Orthorhombic Fr5Br4I from first principles

The starting structure is a guess, made by putting other elements into another crystal's structure, with its cell estimated from like compounds, by learned potentials and a fit to DFT's volumes.

We optimised the atoms and lattice with plane-wave HSE06 in our DFT code, keeping the symmetry. For comparison we relaxed it with r2SCAN (our DFT code) and the machine-learned potential PET-MAD-S 1.6+D3(BJ).

Computing times, on virtual CPUs of a shared Intel Xeon server
Method | k-points | One run
HSE06 (our DFT code) | 5×5×5 | 1.8 min on 16 CPUs
HSE06 (VASP) | 3×3×3 | not given
r2SCAN (our DFT code) | 5×5×5 | 3 min on 2 CPUs
TASK (VASP) | 5×5×5 | not given
r2SCAN+D3(BJ) (our DFT code) | 5×5×5 | 74 s on 2 CPUs
HSEsol (our DFT code) | 3×3×3 | 2 min on 4 CPUs
PET-MAD-S 1.6+D3(BJ) | n/a | under 1 s on 1 CPU
One run is the wall time to compute the 10-atom cell from scratch, at fixed geometry with those k-points, plus any analysis of its bands, orbitals and charges, which differs between methods. Semilocal runs correct the energies, forces and stresses of HSE06 (VASP) and HSEsol (our DFT code) for a coarse k-mesh, and a single run's time leaves them out.

Spin-orbit coupling is left out of the properties listed below, though the crystal holds I. The formation energy's elemental references include the Br2 molecule and the I2 molecule.

The crystal is orthorhombic, Immm (No. 71), with a = 5.359 Å, b = 7.618 Å, c = 26.855 Å. Its sites are Br 4j (1/2, 0, 0.1009), 4j (0, 1/2, 0.2034); I 2d (0, 1/2, 0); Fr 2a (0, 0, 0), 4i (0, 0, 0.1986), 4i (0, 0, 0.3931).

At 0 K, PBEsol in our DFT code finds no imaginary vibration at the zone centre, though PET-MAD-S 1.6+D3(BJ) finds a vibration that is very soft or unstable.

Property | Method and value
Band gap (eV) | HSE06 gives 4.45, r2SCAN gives 3.98
Formation energy (eV/atom) | HSE06 gives −1.845, r2SCAN gives −1.992, PET-MAD-S 1.6+D3(BJ) gives −1.976
Volume per atom (Å³) | HSE06 gives 54.81, r2SCAN gives 54.23, PET-MAD-S 1.6+D3(BJ) gives 51.20
Harmonic-mean electron mass (m_e) | r2SCAN gives 0.343

In HSE06 the gap is nearly direct; the conduction edge is mainly Fr s and Br s. TASK in the program VASP disagrees on the band gap, giving 6.51 eV.